Relaxed structures: Fd-3m Mg2GeO4(110) on Pn-3m Cu2O(110)

1 cell of Mg2GeO4(110) on 2 of Cu2O(110), with [1-10] along [1-10]; the film is strained by +3.1% and +3.1% in the plane and −1.5% along its normal. The learned potential PET-MAD placed the film on the substrate, for up to three pairs of terminations. DFT then relaxed up to 6 Å on each side of the interface, with the rest of the substrate held and the rest of the film rigid, and the same atoms of each slab alone.

The interface (64 Cu, 14 Ge, 28 Mg and 88 O atoms), relaxed in r2SCAN+rVV10:
194
Lattice="0 5.996 0 -8.4796 0 0 0 0 57.6" pbc="T T F"
Cu -6.662 3.002 7.004
Cu -2.422 3.002 7.004
O -6.235 0.005 7.686
O -1.995 0.005 7.686
O -8.43 3.002 7.657
O -4.191 3.002 7.657
Cu -5.117 1.411 7.815
Cu -0.877 1.411 7.815
Cu -5.115 4.595 7.819
Cu -0.875 4.595 7.819
Cu -7.337 0.005 9.133
Cu -3.097 0.005 9.133
Cu -7.556 2.997 9.32
Cu -3.316 2.997 9.32
O -8.429 0.005 10.633
O -4.189 0.005 10.633
Cu -5.24 1.518 10.676
Cu -1 1.518 10.676
O -6.327 3.004 10.7
O -2.087 3.004 10.7
Cu -5.236 4.486 10.671
Cu -0.996 4.486 10.671
Cu -7.42 0 12.155
Cu -3.18 0 12.155
Cu -7.42 2.998 12.155
Cu -3.18 2.998 12.155
O -6.36 0 13.654
O -2.12 0 13.654
Cu -5.3 1.499 13.654
Cu -1.06 1.499 13.654
O -4.24 2.998 13.654
O 0 2.998 13.654
Cu -5.3 4.497 13.654
Cu -1.06 4.497 13.654
Cu -7.42 0 15.153
Cu -3.18 0 15.153
Cu -7.42 2.998 15.153
Cu -3.18 2.998 15.153
O -4.24 0 16.652
O 0 0 16.652
Cu -5.3 1.499 16.652
Cu -1.06 1.499 16.652
O -6.36 2.998 16.652
O -2.12 2.998 16.652
Cu -5.3 4.497 16.652
Cu -1.06 4.497 16.652
Cu -7.42 0 18.151
Cu -3.18 0 18.151
Cu -7.42 2.998 18.151
Cu -3.18 2.998 18.151
O -6.36 0 19.65
O -2.12 0 19.65
Cu -5.3 1.499 19.65
Cu -1.06 1.499 19.65
O -4.24 2.998 19.65
O 0 2.998 19.65
Cu -5.3 4.497 19.65
Cu -1.06 4.497 19.65
Cu -7.42 0 21.149
Cu -3.18 0 21.149
Cu -7.42 2.998 21.149
Cu -3.18 2.998 21.149
O -4.24 0 22.648
O 0 0 22.648
Cu -5.3 1.499 22.648
Cu -1.06 1.499 22.648
O -6.36 2.998 22.648
O -2.12 2.998 22.648
Cu -5.3 4.497 22.648
Cu -1.06 4.497 22.648
Cu -7.42 0 24.147
Cu -3.18 0 24.147
Cu -7.42 2.998 24.147
Cu -3.18 2.998 24.147
O -6.239 5.96 25.53
Cu -5.208 1.479 25.625
Cu -1.125 1.541 25.596
O -0.062 3.044 25.585
Cu -5.222 4.436 25.618
Cu -1.112 4.552 25.618
O -2.192 0.043 25.691
O -4.133 2.963 25.715
Cu -7.476 5.963 26.886
Cu -7.51 2.941 27.114
Cu -3.276 5.944 27.193
Cu -3.284 2.967 27.372
O -0.276 0.022 28.206
Cu -1.07 1.689 28.163
Cu -5.495 4.365 28.338
Cu -5.46 1.357 28.412
O -6.483 2.848 28.593
Cu -1.291 4.537 28.586
O -4.386 5.849 28.645
O -2.217 2.995 28.906
Cu -7.463 5.805 29.48
Cu -2.281 1.699 30.211
Mg -4.31 5.595 30.642
O -2.293 5.891 30.721
O -6.31 5.58 30.828
O -4.481 4.026 31.984
O -0.27 4.174 32.05
O -4.592 1.115 32.086
O -0.2 1.066 32.084
Ge -3.486 2.535 32.071
Mg -6.706 4.184 32.136
Ge -1.238 5.634 32.142
Mg -6.67 0.989 32.19
O -6.636 2.608 33.444
Mg -0.326 2.615 33.357
O -2.397 2.583 33.509
Mg -4.513 5.569 33.493
O -2.414 5.591 33.515
O -6.619 5.565 33.593
O -4.537 1.119 34.925
Mg -2.392 1.089 34.933
O -0.275 1.066 34.928
Ge -5.577 2.588 34.917
O -4.529 4.053 34.914
Mg -2.392 4.086 34.928
O -0.28 4.1 34.926
Ge -7.742 5.581 34.971
O -6.644 2.583 36.367
O -2.397 2.589 36.352
Mg -0.282 2.586 36.359
O -6.636 5.586 36.367
Mg -4.519 5.583 36.36
O -2.403 5.582 36.352
Mg -6.64 1.088 37.791
O -4.518 1.101 37.791
O -0.283 1.072 37.791
Ge -3.47 2.577 37.792
Mg -6.641 4.085 37.791
O -4.5 4.051 37.791
O -0.301 4.118 37.791
Ge -1.331 5.592 37.792
O -6.643 2.583 39.216
O -2.396 2.588 39.231
Mg -0.279 2.586 39.223
O -6.637 5.587 39.215
Mg -4.521 5.584 39.223
O -2.405 5.581 39.23
O -4.541 1.121 40.655
Mg -2.401 1.087 40.654
O -0.26 1.054 40.654
Ge -5.571 2.594 40.656
O -4.522 4.07 40.654
Mg -2.401 4.086 40.654
O -0.278 4.099 40.655
Ge -7.709 5.575 40.655
O -6.644 2.583 42.094
O -2.397 2.589 42.079
Mg -0.282 2.586 42.086
O -6.636 5.586 42.094
Mg -4.519 5.583 42.087
O -2.403 5.582 42.079
Mg -6.64 1.088 43.518
O -4.518 1.101 43.518
O -0.283 1.072 43.518
Ge -3.47 2.577 43.519
Mg -6.641 4.085 43.518
O -4.5 4.051 43.518
O -0.301 4.118 43.518
Ge -1.331 5.592 43.519
O -6.643 2.583 44.943
O -6.637 5.587 44.942
Mg -4.521 5.584 44.95
O -2.396 2.588 44.958
Mg -0.279 2.586 44.951
O -2.405 5.581 44.958
Mg -2.335 1.049 46.368
O -0.26 1.076 46.366
O -4.527 1.156 46.435
Ge -5.633 2.585 46.404
O -4.529 4.017 46.435
Mg -2.334 4.123 46.368
O -0.258 4.094 46.366
Ge -7.735 5.584 46.368
O -6.607 5.585 47.733
O -2.344 2.586 47.763
Mg -4.544 5.584 47.808
O -2.454 5.583 47.792
O -6.606 2.587 47.933
Mg -0.284 2.587 48.002
Ge -3.71 2.587 48.799
O -0.264 1.005 49.205
O -0.267 4.167 49.207
Mg -6.768 0.924 49.267
O -4.507 1.156 49.279
O -4.504 4.018 49.282
Mg -6.769 4.25 49.267
Ge -1.322 5.585 49.3
O -6.175 5.584 50.529
Mg -4.276 5.585 50.613
O -2.392 5.586 50.639

The strained slab of Fd-3m Mg2GeO4(110) alone (14 Ge, 28 Mg and 56 O atoms), relaxed in r2SCAN+rVV10:
98
Lattice="0 5.996 0 -8.4796 0 0 0 0 33.6" pbc="T T F"
O -2.934 3.356 6.834
Mg -3.76 5.035 6.832
O -2.413 0.472 7.18
O -5.43 5.186 7.658
Ge -3.059 2.093 7.969
O -0.013 1.062 8.211
O -0.273 4.26 8.171
Mg -6.51 0.993 8.327
Ge -1.177 5.744 8.325
O -4.637 1.541 8.363
Mg -6.816 4.228 8.473
O -2.251 2.445 9.539
Mg -0.263 2.584 9.518
O -6.68 2.639 9.634
O -2.448 5.561 9.624
Mg -4.598 5.729 9.562
O -6.677 5.656 9.817
O -4.524 4.07 10.948
Ge -5.563 2.598 11.047
Mg -2.417 4.048 10.998
O -4.528 1.131 11.091
Mg -2.402 1.075 11.081
O -0.322 1.07 11.089
O -0.305 4.105 11.06
Ge -7.791 5.599 11.164
O -6.646 2.58 12.502
O -2.398 2.585 12.486
Mg -0.283 2.582 12.494
O -6.637 5.582 12.502
Mg -4.521 5.58 12.495
O -2.405 5.578 12.487
Mg -6.642 1.084 13.926
O -4.519 1.098 13.926
O -0.284 1.069 13.925
Ge -3.471 2.574 13.926
O -4.501 4.048 13.926
Mg -6.642 4.082 13.926
O -0.302 4.115 13.926
Ge -1.332 5.589 13.927
O -6.638 5.583 15.35
O -6.645 2.58 15.35
O -2.397 2.584 15.366
Mg -0.281 2.582 15.358
Mg -4.523 5.58 15.358
O -2.406 5.578 15.365
O -0.261 1.05 16.789
O -4.542 1.117 16.79
Mg -2.402 1.084 16.789
Ge -5.572 2.591 16.79
O -4.524 4.067 16.789
Mg -2.402 4.082 16.789
O -0.28 4.096 16.79
Ge -7.711 5.572 16.79
O -6.646 2.58 18.229
O -2.398 2.585 18.213
Mg -0.283 2.582 18.221
O -6.637 5.582 18.229
Mg -4.521 5.58 18.222
O -2.405 5.578 18.214
Mg -6.642 1.084 19.653
O -4.519 1.098 19.653
O -0.284 1.069 19.653
Ge -3.471 2.574 19.654
O -4.501 4.048 19.653
Mg -6.642 4.082 19.653
O -0.302 4.115 19.653
Ge -1.332 5.589 19.654
O -6.645 2.58 21.078
O -2.397 2.584 21.093
Mg -0.281 2.582 21.085
O -6.638 5.583 21.077
Mg -4.523 5.58 21.085
O -2.406 5.578 21.093
Mg -2.336 1.045 22.503
O -0.261 1.073 22.5
Ge -5.634 2.582 22.538
Mg -2.336 4.12 22.503
O -0.259 4.09 22.501
Ge -7.737 5.58 22.503
O -4.529 1.152 22.569
O -4.531 4.013 22.57
O -2.345 2.582 23.898
O -6.609 5.582 23.868
Mg -4.546 5.581 23.943
O -2.455 5.58 23.927
O -6.608 2.583 24.067
Mg -0.286 2.583 24.137
Ge -3.712 2.583 24.933
O -0.266 1.002 25.34
O -0.269 4.163 25.342
Mg -6.769 0.921 25.402
O -4.509 1.152 25.414
O -4.505 4.015 25.416
Mg -6.771 4.246 25.401
Ge -1.324 5.581 25.435
O -6.177 5.58 26.664
Mg -4.278 5.581 26.748
O -2.393 5.582 26.774

The interface (64 Cu, 14 Ge, 28 Mg and 88 O atoms), relaxed in r2SCAN+rVV10:
194
Lattice="0 5.996 0 -8.4796 0 0 0 0 57.6" pbc="T T F"
Cu -6.662 3.002 6.835
Cu -2.422 3.002 6.835
O -6.235 0.005 7.518
O -1.995 0.005 7.518
O -8.43 3.002 7.488
O -4.191 3.002 7.488
Cu -5.117 1.411 7.646
Cu -0.877 1.411 7.646
Cu -5.115 4.595 7.651
Cu -0.875 4.595 7.651
Cu -7.337 0.005 8.964
Cu -3.097 0.005 8.964
Cu -7.556 2.997 9.151
Cu -3.316 2.997 9.151
O -8.429 0.005 10.464
O -4.189 0.005 10.464
Cu -5.24 1.518 10.508
Cu -1 1.518 10.508
O -6.327 3.004 10.531
O -2.087 3.004 10.531
Cu -5.236 4.486 10.502
Cu -0.996 4.486 10.502
Cu -7.42 0 11.986
Cu -3.18 0 11.986
Cu -7.42 2.998 11.986
Cu -3.18 2.998 11.986
O -6.36 0 13.485
O -2.12 0 13.485
Cu -5.3 1.499 13.485
Cu -1.06 1.499 13.485
O -4.24 2.998 13.485
O 0 2.998 13.485
Cu -5.3 4.497 13.485
Cu -1.06 4.497 13.485
Cu -7.42 0 14.984
Cu -3.18 0 14.984
Cu -7.42 2.998 14.984
Cu -3.18 2.998 14.984
O -4.24 0 16.483
O 0 0 16.483
Cu -5.3 1.499 16.483
Cu -1.06 1.499 16.483
O -6.36 2.998 16.483
O -2.12 2.998 16.483
Cu -5.3 4.497 16.483
Cu -1.06 4.497 16.483
Cu -7.42 0 17.982
Cu -3.18 0 17.982
Cu -7.42 2.998 17.982
Cu -3.18 2.998 17.982
O -6.36 0 19.481
O -2.12 0 19.481
Cu -5.3 1.499 19.481
Cu -1.06 1.499 19.481
O -4.24 2.998 19.481
O 0 2.998 19.481
Cu -5.3 4.497 19.481
Cu -1.06 4.497 19.481
Cu -7.42 0 20.98
Cu -3.18 0 20.98
Cu -7.42 2.998 20.98
Cu -3.18 2.998 20.98
O -4.24 0 22.479
O 0 0 22.479
Cu -5.3 1.499 22.479
Cu -1.06 1.499 22.479
O -6.36 2.998 22.479
O -2.12 2.998 22.479
Cu -5.3 4.497 22.479
Cu -1.06 4.497 22.479
Cu -7.42 0 23.978
Cu -3.18 0 23.978
Cu -7.42 2.998 23.978
Cu -3.18 2.998 23.978
O -6.271 0.068 25.408
Cu -1.088 1.406 25.413
O -0.093 2.926 25.38
Cu -1.1 4.442 25.407
Cu -5.215 1.599 25.457
Cu -5.182 4.557 25.473
O -2.151 5.926 25.484
O -4.079 3.066 25.602
Cu -7.468 3.084 26.806
Cu -7.546 5.97 26.761
Cu -3.204 0.092 26.962
Cu -3.177 3.039 27.278
Cu -5.391 1.801 28.136
Cu -5.39 4.815 28.182
O -0.301 5.896 28.174
O -6.453 3.304 28.277
O -4.31 0.323 28.387
Cu -1.289 1.459 28.499
Cu -1.258 4.379 28.541
O -2.27 2.941 28.942
Cu -7.449 0.503 29.308
Mg -7.369 3.337 30.009
Cu -4.053 0.271 30.178
O -6.577 1.58 30.585
O -6.194 4.695 30.676
O -0.052 2.912 31.829
O -0.111 0.021 32.013
Ge -7.508 1.399 32.046
Mg -2.088 2.977 32.012
O -4.065 3.076 31.986
Ge -5.168 4.443 32.014
O -4.04 5.914 31.996
Mg -2.049 5.975 32.217
Mg -8.356 4.43 33.244
Mg -4.254 1.525 33.257
O -6.328 1.45 33.397
O -2.088 1.521 33.407
O -6.295 4.443 33.431
O -2.031 4.431 33.411
Ge -0.98 1.467 34.835
O -8.427 2.936 34.78
Mg -6.308 2.955 34.831
O -4.185 2.974 34.818
Ge -3.153 4.443 34.829
Mg -6.304 5.948 34.821
O -4.167 5.928 34.783
O -8.44 5.987 34.81
O -6.304 1.458 36.233
Mg -4.189 1.455 36.241
O -2.072 1.452 36.248
Mg -8.426 4.453 36.241
O -6.31 4.451 36.233
O -2.063 4.455 36.249
Ge -7.377 1.446 37.673
O -8.406 2.921 37.672
O -4.208 2.987 37.672
Mg -2.068 2.954 37.672
Ge -5.238 4.462 37.673
O -4.19 5.938 37.672
O -8.425 5.966 37.673
Mg -2.068 5.953 37.672
O -6.303 1.457 39.112
Mg -4.186 1.455 39.105
O -2.07 1.453 39.097
Mg -8.428 4.453 39.104
O -6.311 4.45 39.112
O -2.064 4.456 39.096
Ge -0.998 1.464 40.537
O -8.429 2.939 40.536
Mg -6.307 2.955 40.536
O -4.185 2.968 40.536
Ge -3.137 4.444 40.537
O -4.167 5.918 40.536
O -8.447 5.985 40.536
Mg -6.308 5.952 40.536
O -6.304 1.458 41.96
Mg -4.189 1.455 41.968
O -2.072 1.452 41.975
Mg -8.426 4.453 41.968
O -6.31 4.451 41.961
O -2.063 4.455 41.976
Ge -7.377 1.446 43.4
O -8.406 2.921 43.399
O -4.208 2.987 43.4
Mg -2.068 2.954 43.4
Ge -5.238 4.462 43.401
O -4.19 5.938 43.399
O -8.425 5.966 43.4
Mg -2.068 5.953 43.399
O -6.303 1.457 44.839
Mg -4.186 1.455 44.832
O -2.07 1.453 44.824
Mg -8.428 4.453 44.831
O -6.311 4.45 44.839
O -2.064 4.456 44.824
Ge -0.944 1.446 46.203
Ge -3.202 4.453 46.202
O -8.412 2.926 46.263
Mg -6.297 2.963 46.291
O -4.203 2.972 46.257
Mg -6.308 5.949 46.293
O -4.21 5.94 46.271
O -8.4 5.967 46.277
O -2.01 4.447 47.545
O -2.074 1.41 47.585
O -6.266 4.455 47.723
O -6.401 1.491 47.811
Mg -8.334 4.457 47.811
Mg -4.349 1.386 47.944
Mg -2.086 2.94 48.735
Mg -2.094 5.91 48.791
O -3.967 2.969 49.082
Ge -5.066 4.354 49.145
O -4 5.785 49.126
Ge -7.554 1.577 49.218
O -0.179 2.951 49.152
O -0.153 5.964 49.236
O -6.068 4.167 50.504
O -6.892 1.234 50.749
Mg -7.387 5.413 50.741

The strained slab of Fd-3m Mg2GeO4(110) alone (14 Ge, 28 Mg and 56 O atoms), relaxed in r2SCAN+rVV10:
98
Lattice="0 5.996 0 -8.4796 0 0 0 0 33.6" pbc="T T F"
O -6.868 1.252 6.589
Mg -7.375 5.427 6.596
O -6.045 4.185 6.819
Ge -7.532 1.596 8.119
O -0.139 5.982 8.107
O -0.166 2.966 8.181
Ge -5.054 4.371 8.19
O -3.989 5.804 8.208
O -3.955 2.982 8.25
Mg -2.08 5.928 8.546
Mg -2.073 2.954 8.599
Mg -4.332 1.402 9.398
O -6.384 1.504 9.526
Mg -8.327 4.47 9.532
O -6.258 4.468 9.607
O -2.06 1.427 9.752
O -2 4.462 9.79
Mg -6.284 2.977 11.049
Mg -6.295 5.963 11.043
Ge -0.929 1.46 11.136
O -8.4 2.94 11.067
O -4.189 2.986 11.073
Ge -3.188 4.467 11.137
O -8.389 5.981 11.055
O -4.197 5.953 11.06
O -6.291 1.472 12.496
Mg -4.176 1.469 12.504
O -2.059 1.467 12.512
Mg -8.413 4.467 12.505
O -6.297 4.465 12.497
O -2.05 4.47 12.512
Ge -7.364 1.461 13.936
O -8.393 2.935 13.936
O -4.195 3.002 13.936
Mg -2.055 2.969 13.936
Ge -5.225 4.476 13.937
O -8.412 5.981 13.936
O -4.177 5.952 13.935
Mg -2.055 5.967 13.936
O -6.29 1.472 15.376
Mg -4.173 1.469 15.368
O -2.058 1.467 15.36
Mg -8.415 4.467 15.367
O -6.299 4.465 15.375
O -2.051 4.47 15.36
O -8.435 0.004 16.8
Ge -0.985 1.478 16.8
O -8.416 2.954 16.799
Mg -6.295 2.969 16.799
O -4.172 2.983 16.8
Ge -3.124 4.459 16.8
O -4.154 5.933 16.799
Mg -6.295 5.967 16.799
O -6.291 1.472 18.224
Mg -4.176 1.469 18.231
O -2.059 1.467 18.239
Mg -8.413 4.467 18.232
O -6.297 4.465 18.224
O -2.05 4.47 18.239
Ge -7.364 1.461 19.663
O -8.393 2.935 19.663
O -4.195 3.002 19.663
Mg -2.055 2.969 19.663
Ge -5.225 4.476 19.664
O -8.412 5.981 19.663
O -4.177 5.952 19.663
Mg -2.055 5.967 19.663
O -6.29 1.472 21.103
Mg -4.173 1.469 21.095
O -2.058 1.467 21.087
Mg -8.415 4.467 21.095
O -6.299 4.465 21.102
O -2.051 4.47 21.087
Ge -0.931 1.46 22.466
O -8.399 2.94 22.527
O -4.19 2.986 22.52
Ge -3.189 4.467 22.465
O -8.387 5.981 22.54
O -4.197 5.955 22.535
Mg -6.284 2.977 22.554
Mg -6.295 5.964 22.556
O -2.061 1.425 23.848
O -1.997 4.462 23.808
O -6.253 4.47 23.986
O -6.388 1.506 24.074
Mg -8.321 4.472 24.074
Mg -4.336 1.401 24.208
Mg -2.074 2.955 24.999
Mg -2.082 5.925 25.054
O -3.954 2.984 25.346
O -0.166 2.966 25.416
Ge -5.053 4.368 25.409
O -3.988 5.799 25.389
Ge -7.541 1.591 25.482
O -0.141 5.979 25.5
O -6.055 4.182 26.767
O -6.879 1.248 27.012
Mg -7.375 5.428 27.005
